Relaxed point defects in Sb2O5 (P42/mnm)

Each is one defect in a periodic cell, named by the atoms that it adds and removes. Nearby atoms may have rearranged, and its site needn't be the most stable one. Unless it was free, the lattice is the bulk crystal's, which may come from another functional.

O in place of one Sb atom (O81Sb31, charge -2, atomic moments summing to 0.8 μB), loosely relaxed in r2SCAN:
112
Lattice="0 0 -12.2662 0 11.0987 -6.1331 11.0987 0 -6.1331" pbc="T T T"
O 8.845 11.091 -21.46
O 9.996 6.789 -19.96
O 6.777 10.038 -19.923
O 11.074 2.211 -18.415
O 9.828 4.475 -18.416
Sb 8.762 6.213 -18.417
O 7.991 7.996 -18.406
Sb 6.229 8.749 -18.394
O 11.076 8.959 -18.42
O 4.495 9.879 -18.394
O 8.846 11.086 -18.394
Sb 7.887 0.716 -16.857
O 8.642 2.476 -16.866
Sb 10.45 3.224 -16.875
O 5.544 3.314 -16.851
O 3.237 5.47 -16.881
O 7.74 5.568 -16.886
O 10.002 6.786 -16.876
O 5.526 7.799 -16.853
Sb 0.686 7.881 -16.87
O 2.464 8.65 -16.89
O 6.781 10.04 -16.866
Sb 3.211 10.42 -16.857
Sb 8.741 6.238 -15.357
O 1.21 6.621 -15.364
O 6.583 1.226 -15.321
O 10.995 2.176 -15.314
Sb 4.848 2.356 -15.309
O 3.07 3.052 -15.303
O 9.767 4.476 -15.319
Sb 2.253 4.818 -15.288
O 7.999 8.025 -15.337
Sb 6.233 8.778 -15.324
O 0.008 8.858 -15.33
O 4.499 9.887 -15.334
O 8.862 11.084 -15.326
O 3.499 5.716 -14.073
O 0.993 4.315 -13.93
Sb 7.874 0.677 -13.794
O 4.277 1.108 -13.751
O 8.556 2.468 -13.787
Sb 10.342 3.207 -13.816
O 5.591 3.322 -13.793
O 7.739 5.605 -13.81
O 10.031 6.784 -13.824
O 5.538 7.812 -13.792
Sb 0.694 7.875 -13.767
O 2.47 8.667 -13.841
O 6.788 10.061 -13.793
Sb 3.199 10.423 -13.792
O 2.234 0.021 -12.253
O 6.594 1.205 -12.256
O 11.001 2.207 -12.286
O 9.79 4.49 -12.284
Sb 8.748 6.262 -12.286
O 1.209 6.681 -12.295
O 8.007 8.046 -12.272
Sb 6.232 8.79 -12.263
O 4.491 9.885 -12.258
O 8.855 11.095 -12.251
Sb 4.932 2.375 -12.23
O 3.236 3.447 -12.073
O 3.645 4.811 -11.955
O 8.576 2.463 -10.759
Sb 10.361 3.21 -10.752
O 7.739 5.599 -10.76
O 10.017 6.796 -10.754
Sb 0.703 7.866 -10.821
Sb 7.885 0.678 -10.719
O 4.312 1.071 -10.732
O 5.653 3.278 -10.665
O 0.964 4.29 -10.651
O 5.531 7.812 -10.734
O 2.478 8.665 -10.711
O 6.778 10.061 -10.726
Sb 3.201 10.425 -10.722
O 3.615 5.344 -10.608
O 11.017 2.184 -9.252
Sb 2.236 4.739 -9.302
O 2.239 0.023 -9.2
O 6.603 1.214 -9.176
Sb 4.855 2.33 -9.17
O 3.053 2.976 -9.17
O 9.78 4.479 -9.248
Sb 8.736 6.232 -9.212
O 1.28 6.6 -9.25
O 7.99 8.019 -9.208
O 0.025 8.825 -9.245
Sb 6.225 8.773 -9.198
O 4.5 9.899 -9.181
Sb 7.91 0.715 -7.657
O 8.671 2.472 -7.677
Sb 10.481 3.234 -7.691
O 0.988 4.262 -7.67
O 3.234 5.444 -7.744
O 7.74 5.563 -7.679
O 5.523 7.797 -7.668
Sb 0.716 7.85 -7.714
O 2.478 8.648 -7.663
Sb 3.207 10.426 -7.653
O 4.334 1.037 -7.644
O 5.547 3.307 -7.639
Sb 2.284 4.811 -6.168
O 1.234 6.595 -6.159
O 0.02 8.836 -6.17
O 2.238 0.031 -6.123
O 6.609 1.249 -6.122
Sb 4.848 2.332 -6.112
O 3.062 3.036 -6.133
O 0.998 4.274 -4.653
O 4.32 1.054 -4.58
O 2.239 0.028 -3.048

O in place of one Sb atom (O81Sb31, charge +2, atomic moments summing to 0.8 μB), loosely relaxed in r2SCAN:
112
Lattice="0 0 -12.2662 0 11.0987 -6.1331 11.0987 0 -6.1331" pbc="T T T"
O 10.995 8.893 -21.564
O 8.89 11.019 -21.513
O 10.028 6.763 -19.951
O 6.794 9.968 -19.937
O 9.856 4.457 -18.405
Sb 8.759 6.175 -18.415
O 8 7.952 -18.403
Sb 6.223 8.68 -18.397
O 11.006 8.855 -18.396
O 4.498 9.845 -18.399
O 8.942 10.968 -18.403
O 2.239 11.07 -18.403
Sb 7.885 0.689 -16.862
Sb 10.458 3.19 -16.872
O 7.784 5.525 -16.871
O 10.076 6.739 -16.9
O 5.506 7.75 -16.851
Sb 0.65 7.867 -16.903
O 2.434 8.598 -16.876
O 6.799 9.972 -16.86
Sb 3.191 10.357 -16.866
O 8.661 2.443 -16.848
O 5.554 3.349 -16.824
O 3.205 5.483 -16.764
O 6.607 1.2 -15.296
O 11.064 2.197 -15.294
Sb 4.892 2.357 -15.299
O 9.813 4.443 -15.307
Sb 2.061 4.755 -15.35
Sb 8.754 6.2 -15.338
O 1.227 6.644 -15.314
O 8.004 7.978 -15.338
Sb 6.225 8.722 -15.324
O 11.086 8.848 -15.329
O 4.476 9.864 -15.334
O 8.906 11.008 -15.274
O 3.178 3.23 -15.037
O 0.978 4.328 -13.863
Sb 0.55 7.988 -13.87
O 2.311 8.774 -13.886
Sb 7.966 0.534 -13.814
O 4.292 1.075 -13.755
O 8.539 2.367 -13.782
Sb 10.293 3.142 -13.787
O 7.743 5.547 -13.814
O 10.048 6.737 -13.817
O 5.51 7.782 -13.779
O 6.767 10.028 -13.802
Sb 3.19 10.481 -13.807
O 5.54 3.308 -13.687
O 3.337 5.872 -13.416
O 2.945 6.804 -12.691
O 1.381 6.691 -12.405
O 6.702 1.032 -12.26
O 0.023 2.2 -12.271
O 10.992 2.158 -12.269
O 9.756 4.431 -12.273
Sb 8.723 6.22 -12.283
O 8.002 8.006 -12.276
Sb 6.238 8.779 -12.265
O 11.09 8.834 -12.308
O 4.462 9.883 -12.277
O 8.839 11.067 -12.253
Sb 5.129 2.114 -12.244
O 3.777 4.678 -11.837
O 3.552 5.497 -10.962
O 4.302 1.063 -10.761
Sb 10.302 3.147 -10.752
O 5.61 3.256 -10.77
O 7.725 5.543 -10.758
O 10.026 6.735 -10.756
O 5.504 7.779 -10.759
O 2.43 8.66 -10.782
Sb 7.986 0.524 -10.71
O 8.55 2.357 -10.747
O 1.023 4.296 -10.668
Sb 0.657 7.911 -10.738
O 6.76 10.034 -10.725
Sb 3.205 10.438 -10.73
O 3.173 3.134 -9.41
O 1.295 6.593 -9.264
O 2.252 0.063 -9.237
O 6.621 1.173 -9.206
O 11.059 2.199 -9.24
Sb 4.918 2.324 -9.184
O 9.791 4.439 -9.243
Sb 8.723 6.186 -9.225
O 7.991 7.97 -9.213
Sb 6.219 8.72 -9.214
O 4.485 9.862 -9.196
Sb 2.075 4.681 -9.139
Sb 7.899 0.674 -7.654
O 4.304 1.102 -7.666
O 8.655 2.436 -7.68
Sb 10.447 3.19 -7.666
O 5.559 3.334 -7.662
O 3.217 5.447 -7.748
O 7.768 5.513 -7.678
O 5.509 7.75 -7.68
Sb 0.686 7.845 -7.688
O 2.467 8.578 -7.684
Sb 3.197 10.351 -7.665
O 0.97 4.221 -7.573
O 2.232 0.054 -6.121
O 6.594 1.24 -6.12
Sb 4.89 2.364 -6.107
O 3.103 3.088 -6.107
Sb 2.319 4.844 -6.122
O 1.235 6.574 -6.146
O 0.977 4.241 -4.67
O 4.288 1.11 -4.559
O 2.236 0 -3.045

Sb in place of one O atom (O79Sb33, charge +1), loosely relaxed in r2SCAN:
112
Lattice="0 0 -12.2662 0 11.0987 -6.1331 11.0987 0 -6.1331" pbc="T T T"
O 11.086 8.9 -21.436
O 8.904 11.088 -21.438
O 10.056 6.772 -19.921
O 6.775 10.056 -19.922
O 11.08 2.316 -18.461
O 2.311 11.078 -18.463
O 9.852 4.537 -18.355
Sb 8.757 6.272 -18.372
O 8.053 8.053 -18.415
Sb 6.273 8.759 -18.373
O 11.084 8.865 -18.356
O 4.538 9.857 -18.356
O 8.87 11.086 -18.356
Sb 7.954 0.667 -16.859
O 8.693 2.452 -16.891
O 5.52 3.309 -16.878
O 3.313 5.518 -16.878
O 7.76 5.567 -16.86
O 5.565 7.764 -16.862
Sb 0.666 7.953 -16.858
O 2.45 8.694 -16.892
Sb 10.457 3.238 -16.814
O 10.024 6.78 -16.834
O 6.783 10.025 -16.837
Sb 3.236 10.459 -16.814
O 6.661 1.178 -15.348
O 11.085 2.198 -15.299
Sb 4.992 2.284 -15.341
O 3.058 3.058 -15.269
O 9.812 4.476 -15.289
Sb 2.285 4.992 -15.343
Sb 8.728 6.222 -15.306
O 1.182 6.661 -15.349
O 8.005 8.006 -15.313
Sb 6.221 8.732 -15.307
O 4.475 9.816 -15.29
O 2.193 11.082 -15.298
Sb 1.837 1.829 -14.147
O 4.162 1.023 -13.98
O 1.018 4.173 -13.982
O 5.712 3.332 -13.939
O 3.333 5.705 -13.937
Sb 7.918 0.673 -13.766
O 8.635 2.455 -13.765
Sb 10.406 3.199 -13.786
O 7.755 5.552 -13.762
O 10.019 6.777 -13.776
O 5.549 7.76 -13.764
Sb 0.674 7.913 -13.765
O 2.456 8.634 -13.765
O 6.78 10.02 -13.777
Sb 3.196 10.405 -13.785
O 6.613 1.256 -12.258
O 1.259 6.611 -12.257
Sb 6.249 8.751 -12.251
O 11.095 8.903 -12.279
O 11.097 2.214 -12.246
Sb 4.939 2.557 -12.214
O 9.847 4.485 -12.249
Sb 2.552 4.93 -12.216
Sb 8.749 6.248 -12.249
O 8.031 8.031 -12.241
O 4.486 9.85 -12.25
O 2.21 11.094 -12.245
Sb 10.395 3.217 -10.754
Sb 3.216 10.394 -10.754
Sb 7.865 0.68 -10.709
O 8.653 2.449 -10.662
O 7.771 5.582 -10.708
O 10.034 6.808 -10.721
O 5.58 7.776 -10.71
Sb 0.68 7.862 -10.708
O 2.448 8.652 -10.659
O 6.811 10.035 -10.722
O 4.332 1.015 -10.604
O 5.744 3.324 -10.567
O 1.012 4.338 -10.603
O 3.327 5.736 -10.573
O 3.114 3.114 -9.297
O 8.874 0.012 -9.178
O 6.605 1.187 -9.153
Sb 4.875 2.327 -9.167
O 9.822 4.489 -9.238
Sb 2.329 4.876 -9.17
Sb 8.759 6.279 -9.191
O 1.189 6.605 -9.153
O 8.061 8.06 -9.152
Sb 6.281 8.76 -9.193
O 0.009 8.87 -9.177
O 4.49 9.826 -9.238
O 11.074 2.195 -9.134
O 2.193 11.072 -9.133
O 8.546 2.489 -7.662
O 7.817 5.549 -7.654
O 5.545 7.822 -7.655
O 2.488 8.543 -7.662
Sb 7.867 0.663 -7.65
O 4.295 1.041 -7.632
O 5.534 3.301 -7.623
Sb 10.228 3.352 -7.645
O 1.041 4.299 -7.633
O 3.304 5.533 -7.624
Sb 0.661 7.865 -7.649
Sb 3.352 10.224 -7.644
O 8.906 0 -6.147
O 6.616 1.211 -6.095
Sb 4.837 2.31 -6.128
O 3.055 3.055 -6.091
Sb 2.312 4.837 -6.129
O 1.212 6.616 -6.095
O 4.281 1.047 -4.582
O 1.047 4.284 -4.584

Sb in place of one O atom (O79Sb33, charge +3), loosely relaxed in r2SCAN:
112
Lattice="0 0 -12.2662 0 11.0987 -6.1331 11.0987 0 -6.1331" pbc="T T T"
O 11.097 8.854 -21.402
Sb 9.143 9.241 -20.055
O 9.947 6.887 -19.914
O 6.935 9.987 -19.936
O 8.016 8.026 -18.522
O 9.865 4.452 -18.391
Sb 8.746 6.135 -18.385
Sb 6.153 8.773 -18.381
O 4.478 9.886 -18.41
Sb 7.88 0.686 -16.87
O 10.012 6.827 -16.918
O 5.576 7.762 -16.858
O 6.828 10.026 -16.895
O 8.661 2.431 -16.766
Sb 10.445 3.189 -16.83
O 5.557 3.327 -16.832
O 3.313 5.57 -16.815
O 7.746 5.578 -16.847
Sb 0.706 7.879 -16.846
O 2.467 8.649 -16.826
Sb 3.203 10.435 -16.846
O 8.043 8.041 -15.363
O 4.553 9.898 -15.358
O 6.581 1.237 -15.341
O 11.079 2.232 -15.268
Sb 4.804 2.356 -15.331
O 3.031 3.063 -15.312
O 9.893 4.536 -15.347
Sb 2.33 4.858 -15.301
Sb 8.766 6.257 -15.319
O 1.243 6.639 -15.26
Sb 6.26 8.762 -15.324
O 2.254 11.091 -15.291
O 8.884 11.079 -15.332
O 8.824 0.017 -15.207
O 2.691 8.613 -13.85
O 4.31 1.041 -13.8
Sb 7.79 0.985 -13.783
O 8.598 2.681 -13.792
O 5.573 3.256 -13.785
Sb 10.447 3.295 -13.779
O 1.046 4.297 -13.78
O 3.324 5.503 -13.768
O 7.785 5.584 -13.787
O 10.053 6.796 -13.79
O 5.577 7.785 -13.793
O 6.806 10.043 -13.79
Sb 3.312 10.446 -13.798
Sb 0.931 7.902 -13.691
O 8.825 0.078 -12.358
O 11.092 2.242 -12.283
O 3.029 2.994 -12.274
Sb 8.77 6.255 -12.257
Sb 6.262 8.762 -12.267
O 2.215 11.036 -12.302
O 2.211 0.019 -12.236
O 6.573 1.234 -12.233
O 0.021 2.197 -12.221
Sb 4.821 2.328 -12.245
O 9.884 4.529 -12.222
Sb 2.367 4.79 -12.228
O 1.297 6.499 -12.215
O 8.046 8.041 -12.209
O 11.093 8.86 -12.233
O 4.546 9.899 -12.231
O 8.876 11.074 -12.236
O 8.652 2.451 -10.774
O 2.502 8.646 -10.784
Sb 7.895 0.687 -10.706
O 4.327 1.054 -10.713
Sb 10.443 3.19 -10.726
O 5.543 3.319 -10.742
O 1.08 4.278 -10.687
O 3.366 5.485 -10.708
O 7.748 5.593 -10.723
O 10.036 6.799 -10.678
Sb 0.749 7.831 -10.713
O 5.582 7.759 -10.729
O 6.817 10.028 -10.689
Sb 3.205 10.451 -10.742
O 6.631 1.232 -9.191
Sb 4.89 2.358 -9.186
O 3.101 3.062 -9.155
O 9.879 4.448 -9.17
Sb 2.382 4.849 -9.167
Sb 8.78 6.119 -9.203
O 1.263 6.607 -9.192
Sb 6.125 8.785 -9.21
O 0.013 8.85 -9.215
O 4.469 9.896 -9.181
O 8.051 8.062 -9.114
Sb 7.911 0.673 -7.653
O 5.597 3.329 -7.659
O 7.741 5.543 -7.672
O 5.545 7.78 -7.669
O 2.462 8.653 -7.667
Sb 3.147 10.45 -7.659
O 4.364 1.079 -7.643
O 8.666 2.441 -7.642
Sb 10.461 3.141 -7.645
O 1.082 4.352 -7.639
O 3.34 5.569 -7.637
Sb 0.688 7.896 -7.647
O 6.627 1.239 -6.113
Sb 4.889 2.379 -6.122
O 3.104 3.102 -6.109
Sb 2.37 4.883 -6.1
O 1.245 6.619 -6.106
O 4.311 1.073 -4.601
O 1.056 4.335 -4.576
O 2.204 0.015 -3.085
O 0.017 2.193 -3.072

Sb in place of one O atom (O79Sb33, charge +5), loosely relaxed in r2SCAN:
112
Lattice="0 0 -12.2662 0 11.0987 -6.1331 11.0987 0 -6.1331" pbc="T T T"
O 8.866 11.056 -21.344
Sb 9.243 9.121 -20.008
O 10.022 6.895 -19.895
O 6.947 9.972 -19.923
O 8.054 8.024 -18.519
O 9.89 4.453 -18.396
Sb 8.789 6.136 -18.402
Sb 6.163 8.763 -18.373
O 4.463 9.853 -18.405
Sb 7.915 0.639 -16.867
O 7.797 5.578 -16.862
O 10.032 6.89 -16.893
O 5.578 7.744 -16.856
Sb 0.667 7.893 -16.881
O 6.821 10.006 -16.884
O 8.652 2.408 -16.782
Sb 10.415 3.177 -16.84
O 5.6 3.335 -16.82
O 3.355 5.486 -16.829
Sb 3.21 10.431 -16.843
O 2.438 8.634 -16.739
O 1.177 6.416 -15.543
O 9.898 4.544 -15.35
Sb 2.307 4.708 -15.398
O 6.631 1.191 -15.33
Sb 4.908 2.323 -15.323
Sb 8.744 6.247 -15.294
O 8.029 8.025 -15.347
Sb 6.242 8.746 -15.314
O 11.069 8.862 -15.282
O 4.532 9.893 -15.348
O 8.894 11.047 -15.32
O 2.247 11.095 -15.295
O 3.116 3.03 -15.172
O 0.208 8.687 -15.085
Sb 1.377 7.481 -13.961
Sb 7.847 0.916 -13.77
O 4.345 1.031 -13.789
O 8.622 2.631 -13.815
O 5.62 3.266 -13.785
Sb 10.452 3.285 -13.79
O 1.039 4.287 -13.789
O 7.77 5.546 -13.778
O 2.914 5.866 -13.806
O 10.038 6.795 -13.763
O 5.548 7.767 -13.787
O 6.782 10.024 -13.78
Sb 3.317 10.527 -13.793
O 2.768 8.646 -13.687
O 3.117 3.1 -12.359
O 8.86 0.02 -12.328
O 11.077 2.205 -12.31
Sb 4.881 2.324 -12.252
Sb 6.232 8.743 -12.258
O 2.207 0 -12.23
O 6.613 1.21 -12.235
O 0.04 2.207 -12.226
O 9.894 4.517 -12.222
Sb 2.281 4.776 -12.226
Sb 8.74 6.231 -12.247
O 1.072 6.698 -12.204
O 8.01 8.01 -12.21
O 11.058 8.925 -12.205
O 4.518 9.91 -12.208
O 8.897 11.043 -12.244
O 2.253 8.763 -10.986
O 8.646 2.425 -10.753
O 5.584 3.334 -10.756
O 3.243 5.624 -10.774
Sb 7.909 0.651 -10.697
O 4.33 1.071 -10.73
Sb 10.43 3.146 -10.749
O 1.05 4.332 -10.708
O 7.763 5.565 -10.694
O 10.01 6.839 -10.688
O 5.571 7.748 -10.707
O 6.819 10.008 -10.687
Sb 3.185 10.506 -10.746
Sb 0.726 7.762 -10.531
O 3.146 3.084 -9.259
O 6.642 1.207 -9.194
O 0.014 2.254 -9.161
Sb 4.946 2.37 -9.201
O 9.915 4.441 -9.185
Sb 2.409 4.838 -9.175
Sb 8.81 6.11 -9.188
Sb 6.143 8.786 -9.201
O 4.428 9.853 -9.201
O 1.269 6.583 -9.098
O 8.098 8.058 -9.085
O 4.401 1.109 -7.66
Sb 10.432 3.105 -7.657
O 5.634 3.346 -7.67
O 1.117 4.33 -7.657
O 7.773 5.531 -7.667
O 3.38 5.57 -7.666
O 5.567 7.77 -7.664
O 2.42 8.665 -7.693
Sb 3.156 10.451 -7.656
Sb 7.911 0.636 -7.649
O 8.649 2.42 -7.644
Sb 0.653 7.915 -7.579
O 2.246 0.061 -6.175
O 6.645 1.215 -6.106
Sb 4.95 2.394 -6.124
O 3.158 3.097 -6.135
Sb 2.406 4.865 -6.144
O 1.247 6.63 -6.109
O 1.099 4.208 -4.652
O 4.337 1.094 -4.585
O 2.196 0.025 -3.075
O 0.047 2.194 -3.077

Sb in place of one O atom (O79Sb33, charge +7), loosely relaxed in r2SCAN:
112
Lattice="0 0 -12.2662 0 11.0987 -6.1331 11.0987 0 -6.1331" pbc="T T T"
O 11.026 9.02 -21.541
O 8.846 10.992 -21.525
O 6.74 9.976 -19.953
O 9.992 6.806 -19.939
O 9.859 4.531 -18.404
Sb 8.661 6.198 -18.402
O 7.932 7.97 -18.402
Sb 6.152 8.728 -18.4
O 4.427 9.866 -18.401
O 8.902 10.958 -18.401
O 8.659 2.428 -16.954
Sb 7.861 0.695 -16.857
Sb 10.385 3.227 -16.865
O 7.743 5.502 -16.853
O 3.312 5.696 -16.858
O 9.993 6.806 -16.867
O 5.424 7.741 -16.87
Sb 0.603 7.942 -16.925
Sb 3.142 10.422 -16.877
O 5.576 3.367 -16.835
O 2.386 8.651 -16.821
O 6.741 9.976 -16.85
Sb 2.312 4.993 -15.372
Sb 6.119 8.732 -15.375
O 6.621 1.207 -15.336
Sb 4.919 2.391 -15.304
O 9.879 4.473 -15.338
Sb 8.683 6.146 -15.3
O 1.186 6.702 -15.327
O 11.026 9.02 -15.263
O 4.382 9.789 -15.275
O 2.134 11.046 -15.304
O 8.848 10.994 -15.278
O 7.815 7.887 -15.152
O 3.204 3.339 -15.056
Sb 0.486 7.979 -13.951
O 4.328 1.01 -13.862
Sb 7.96 0.584 -13.812
O 8.727 2.352 -13.831
Sb 10.484 3.14 -13.808
O 1.091 4.481 -13.781
O 7.771 5.44 -13.757
O 10.02 6.76 -13.836
O 6.663 9.971 -13.83
Sb 3.204 10.554 -13.803
O 5.621 3.266 -13.733
O 5.347 7.721 -13.559
O 2.454 8.459 -13.607
O 3.188 5.838 -13.511
O 2.171 0.023 -12.267
O 6.685 1.102 -12.268
Sb 5.006 2.169 -12.267
O 0.178 2.423 -12.272
O 3.131 2.773 -12.262
Sb 2.369 4.442 -12.274
O 9.937 4.419 -12.27
Sb 8.815 6.094 -12.27
Sb 3.724 7.482 -12.27
O 8.163 7.937 -12.27
O 0.023 8.754 -12.269
Sb 6.523 8.793 -12.269
O 10.992 8.943 -12.269
O 4.337 9.695 -12.269
O 8.679 10.928 -12.268
O 2.136 11.061 -12.268
O 3.181 5.842 -11.038
O 5.346 7.72 -10.98
O 2.456 8.461 -10.928
O 5.626 3.265 -10.803
O 1.093 4.478 -10.762
O 7.769 5.44 -10.782
Sb 7.961 0.585 -10.724
O 4.329 1.009 -10.673
O 8.729 2.352 -10.708
Sb 10.486 3.14 -10.734
O 10.019 6.76 -10.703
O 6.661 9.972 -10.708
Sb 3.203 10.552 -10.733
Sb 0.486 7.98 -10.588
O 3.206 3.338 -9.476
O 7.814 7.888 -9.387
O 0.105 2.272 -9.26
O 4.382 9.79 -9.262
O 6.622 1.207 -9.199
Sb 4.921 2.391 -9.232
O 9.878 4.473 -9.203
Sb 2.31 4.992 -9.172
Sb 8.682 6.146 -9.239
O 1.186 6.701 -9.213
Sb 6.118 8.733 -9.164
O 2.133 11.044 -9.231
Sb 7.863 0.695 -7.678
O 4.265 1.144 -7.667
Sb 10.384 3.228 -7.677
O 5.579 3.366 -7.7
O 1.099 4.355 -7.685
O 7.742 5.502 -7.685
O 3.309 5.696 -7.685
O 5.424 7.743 -7.667
O 2.386 8.651 -7.716
Sb 3.141 10.422 -7.657
O 8.659 2.428 -7.587
Sb 0.603 7.942 -7.613
O 6.553 1.217 -6.134
O 0.124 2.21 -6.139
Sb 4.906 2.446 -6.134
O 3.134 3.193 -6.136
Sb 2.355 4.949 -6.137
O 1.172 6.653 -6.136
O 4.263 1.143 -4.602
O 1.099 4.355 -4.59
O 0.109 2.274 -3.016

Sb in place of one O atom (O79Sb33, charge +2, atomic moments summing to 0.9 μB), loosely relaxed in r2SCAN:
112
Lattice="0 0 -12.2662 0 11.0987 -6.1331 11.0987 0 -6.1331" pbc="T T T"
O 10.069 6.774 -19.918
O 6.777 10.069 -19.92
O 11.056 2.303 -18.466
O 2.3 11.054 -18.467
Sb 8.763 6.284 -18.372
O 8.067 8.067 -18.419
Sb 6.285 8.765 -18.373
O 9.855 4.541 -18.349
O 4.542 9.86 -18.35
Sb 7.942 0.674 -16.86
O 8.675 2.461 -16.89
O 5.504 3.318 -16.86
O 3.322 5.502 -16.861
O 7.768 5.575 -16.862
O 5.574 7.773 -16.864
Sb 0.674 7.941 -16.859
O 2.461 8.675 -16.891
Sb 10.442 3.232 -16.82
O 10.038 6.783 -16.838
O 6.786 10.039 -16.84
Sb 3.23 10.443 -16.82
O 8.895 0.004 -15.308
O 6.646 1.202 -15.338
O 11.095 2.209 -15.308
Sb 4.968 2.281 -15.338
O 3.033 3.033 -15.254
O 9.841 4.485 -15.303
Sb 2.283 4.967 -15.339
Sb 8.736 6.231 -15.31
O 1.205 6.646 -15.338
O 8.015 8.016 -15.314
Sb 6.231 8.739 -15.311
O 0.001 8.891 -15.306
O 4.485 9.844 -15.304
O 2.204 11.092 -15.307
Sb 1.794 1.788 -14.139
O 4.17 1.045 -13.914
O 5.628 3.335 -13.889
O 1.044 4.177 -13.914
O 3.338 5.623 -13.889
Sb 7.911 0.688 -13.772
O 8.629 2.471 -13.771
Sb 10.407 3.203 -13.789
O 7.766 5.55 -13.77
O 10.028 6.774 -13.779
O 5.548 7.771 -13.772
Sb 0.688 7.909 -13.771
O 2.471 8.628 -13.771
O 6.777 10.029 -13.78
Sb 3.201 10.406 -13.79
O 6.59 1.275 -12.26
O 9.855 4.492 -12.252
Sb 8.751 6.249 -12.251
O 1.277 6.591 -12.26
Sb 6.25 8.752 -12.253
O 4.492 9.858 -12.254
O 8.858 0.01 -12.226
O 11.093 2.218 -12.246
Sb 4.904 2.506 -12.215
Sb 2.504 4.902 -12.217
O 8.031 8.032 -12.242
O 0.007 8.856 -12.226
O 2.215 11.09 -12.246
Sb 10.389 3.225 -10.758
Sb 3.225 10.388 -10.758
Sb 7.859 0.693 -10.71
O 4.307 1.05 -10.659
O 8.642 2.465 -10.658
O 1.048 4.311 -10.66
O 7.784 5.581 -10.704
O 10.045 6.805 -10.721
O 5.579 7.787 -10.706
Sb 0.692 7.858 -10.709
O 2.464 8.642 -10.656
O 6.807 10.045 -10.722
O 5.677 3.334 -10.612
O 3.337 5.672 -10.615
O 3.1 3.1 -9.302
O 8.865 0.031 -9.177
O 6.587 1.204 -9.167
Sb 4.865 2.332 -9.165
O 9.847 4.497 -9.227
Sb 2.333 4.866 -9.166
Sb 8.769 6.29 -9.191
O 1.205 6.588 -9.167
O 8.071 8.071 -9.151
Sb 6.291 8.769 -9.193
O 0.028 8.862 -9.176
O 4.498 9.849 -9.228
O 11.074 2.217 -9.121
O 2.215 11.072 -9.12
O 8.517 2.502 -7.666
O 7.831 5.552 -7.654
O 5.549 7.835 -7.656
O 2.501 8.515 -7.666
Sb 7.853 0.671 -7.65
O 4.293 1.049 -7.638
O 5.526 3.313 -7.629
Sb 10.201 3.355 -7.635
O 1.05 4.296 -7.639
O 3.316 5.523 -7.63
Sb 0.669 7.852 -7.649
Sb 3.354 10.198 -7.635
O 8.894 0.014 -6.148
O 6.602 1.221 -6.094
Sb 4.839 2.32 -6.125
O 3.054 3.054 -6.088
Sb 2.322 4.838 -6.126
O 1.223 6.602 -6.094
O 0.011 8.892 -6.147
O 4.275 1.05 -4.574
O 1.05 4.276 -4.575

Sb in place of one O atom (O79Sb33, charge +4, atomic moments summing to 0.7 μB), loosely relaxed in r2SCAN:
112
Lattice="0 0 -12.2662 0 11.0987 -6.1331 11.0987 0 -6.1331" pbc="T T T"
Sb 9.123 9.258 -20.025
O 10.001 6.895 -19.905
O 6.946 9.978 -19.931
O 8.029 8.039 -18.521
O 9.868 4.462 -18.387
Sb 8.773 6.151 -18.391
Sb 6.143 8.765 -18.372
O 4.47 9.876 -18.412
Sb 7.885 0.673 -16.872
O 7.772 5.595 -16.856
O 10.036 6.862 -16.917
O 5.578 7.75 -16.851
Sb 0.698 7.886 -16.877
O 6.821 10.022 -16.893
O 8.663 2.42 -16.759
Sb 10.437 3.194 -16.832
O 5.566 3.325 -16.829
O 3.331 5.553 -16.817
O 2.456 8.651 -16.815
Sb 3.198 10.437 -16.846
O 8.04 8.042 -15.359
O 4.532 9.883 -15.351
O 6.591 1.227 -15.339
Sb 4.822 2.348 -15.328
O 11.093 2.251 -15.274
O 3.044 3.046 -15.281
O 9.898 4.551 -15.349
Sb 2.343 4.827 -15.314
Sb 8.759 6.261 -15.307
O 1.25 6.604 -15.329
O 0.002 8.844 -15.285
Sb 6.251 8.76 -15.318
O 2.245 11.094 -15.294
O 8.89 11.066 -15.329
O 8.824 0.007 -15.187
O 4.315 1.035 -13.798
Sb 7.791 1.01 -13.776
O 8.605 2.695 -13.799
O 5.577 3.256 -13.782
Sb 10.455 3.304 -13.779
O 1.039 4.321 -13.775
O 3.27 5.56 -13.764
O 7.777 5.577 -13.784
O 10.047 6.8 -13.782
Sb 0.934 7.824 -13.811
O 5.564 7.78 -13.792
O 2.651 8.621 -13.815
O 6.798 10.04 -13.786
Sb 3.3 10.464 -13.797
O 8.824 0.066 -12.367
O 11.092 2.241 -12.287
O 3.038 3.011 -12.276
Sb 8.757 6.25 -12.253
Sb 6.25 8.756 -12.267
O 2.216 11.078 -12.306
O 2.206 0.016 -12.238
O 6.58 1.235 -12.227
O 0.027 2.211 -12.221
Sb 4.824 2.328 -12.244
O 9.888 4.532 -12.22
Sb 2.351 4.788 -12.232
O 1.227 6.582 -12.217
O 8.033 8.034 -12.208
O 11.074 8.887 -12.234
O 4.521 9.888 -12.227
O 8.884 11.063 -12.234
O 2.415 8.675 -10.881
O 8.66 2.438 -10.773
Sb 7.899 0.677 -10.699
O 4.332 1.049 -10.717
Sb 10.446 3.186 -10.728
O 5.546 3.323 -10.742
O 1.071 4.312 -10.696
O 3.316 5.542 -10.721
O 7.751 5.596 -10.707
O 10.035 6.804 -10.688
O 5.574 7.751 -10.728
O 6.81 10.024 -10.685
Sb 3.192 10.473 -10.748
Sb 0.775 7.746 -10.612
O 6.639 1.224 -9.19
Sb 4.911 2.35 -9.189
O 3.113 3.044 -9.188
O 9.884 4.455 -9.173
Sb 2.403 4.819 -9.161
Sb 8.8 6.135 -9.2
O 0.012 8.838 -9.207
Sb 6.12 8.778 -9.212
O 4.445 9.873 -9.193
O 1.278 6.577 -9.127
O 8.063 8.075 -9.097
Sb 7.918 0.662 -7.65
O 5.605 3.33 -7.662
O 7.766 5.563 -7.67
O 5.548 7.775 -7.666
O 2.446 8.656 -7.683
Sb 3.144 10.451 -7.66
O 4.374 1.077 -7.647
O 8.666 2.435 -7.64
Sb 10.454 3.143 -7.647
O 1.099 4.342 -7.637
O 3.361 5.55 -7.639
Sb 0.675 7.905 -7.617
O 6.634 1.233 -6.113
Sb 4.904 2.379 -6.124
O 3.116 3.092 -6.109
Sb 2.386 4.872 -6.102
O 1.249 6.623 -6.11
O 4.32 1.073 -4.596
O 1.071 4.32 -4.583
O 2.192 0.009 -3.086
O 0.029 2.204 -3.067
